Relaxed structures from a DFT study of Ni3Al (Pm-3m)

They can include metastable forms and reference structures, such as a clean host or a free molecule. Learned potentials proposed many of the starting structures, and made any amorphous part.

A crystal (Ni3Al, net moment 0.7 μB), relaxed in rev-vdW-DF2:
{"group": "Pm-3m", "cell": {"a": 3.548}, "sites": [["Al", "1a", 0, 0, 0], ["Ni", "3c", 0, 0.5, 0.5]]}
